Relaxed surfaces of Hf3C2N (Immm)

Miller indices refer to the conventional cell with roughly a = 3.3 Å, b = 4.6 Å, c = 9.8 Å. A slab's termination, or an adsorbate's site, needn't be the most stable one. Unless it was free, the lattice is the bulk crystal's, which may come from another functional.

A (010) slab (10 C, 15 Hf and 5 N atoms), relaxed in r2SCAN:
30
Lattice="3.2567 0 0 0 9.7728 0 0 0 24.1976" pbc="T T F"
C 1.628 1.648 7.503
N 1.628 4.886 7.539
C 1.628 8.125 7.503
Hf 0 0 7.606
Hf 0 3.247 7.609
Hf 0 6.526 7.609
N 0 0 9.754
Hf 1.628 1.64 9.839
C 0 3.257 9.772
C 0 6.516 9.772
Hf 1.628 8.133 9.839
Hf 1.628 4.886 9.856
Hf 0 0 12.099
C 1.628 1.638 12.099
Hf 0 3.225 12.099
N 1.628 4.886 12.099
Hf 0 6.547 12.099
C 1.628 8.135 12.099
Hf 1.628 4.886 14.341
N 0 0 14.444
Hf 1.628 1.64 14.359
C 0 3.257 14.426
C 0 6.516 14.426
Hf 1.628 8.133 14.359
Hf 0 0 16.592
Hf 0 3.247 16.589
Hf 0 6.526 16.589
C 1.628 1.648 16.694
N 1.628 4.886 16.658
C 1.628 8.125 16.694

A (103) slab (10 C, 15 Hf and 5 N atoms), relaxed in r2SCAN:
30
Lattice="4.5988 0 0 -2.2994 6.9095 0 0 0 24.2363" pbc="T T F"
C 0 0.004 7.516
C 2.299 2.315 7.505
Hf 2.299 0 7.608
Hf 0 2.304 7.626
N 0 4.597 7.562
Hf 2.299 4.605 7.626
C 2.299 0.005 9.79
N 0 2.302 9.766
C 2.299 4.606 9.789
Hf 2.299 2.3 9.854
Hf 0 4.626 9.869
Hf 2.299 6.895 9.851
N 0 0.002 12.118
Hf 2.299 0.002 12.118
Hf 0 2.318 12.127
C 2.299 2.302 12.108
C 0 4.611 12.128
Hf 2.299 4.595 12.109
Hf 0 0.018 14.385
C 0 2.307 14.447
Hf 2.299 2.287 14.367
Hf 0 4.613 14.382
C 0 6.908 14.447
N 2.299 4.611 14.47
Hf 2.299 0.003 16.628
Hf 0 2.308 16.611
Hf 2.299 4.609 16.611
C 0 0 16.72
N 2.299 2.316 16.675
C 0 4.598 16.732
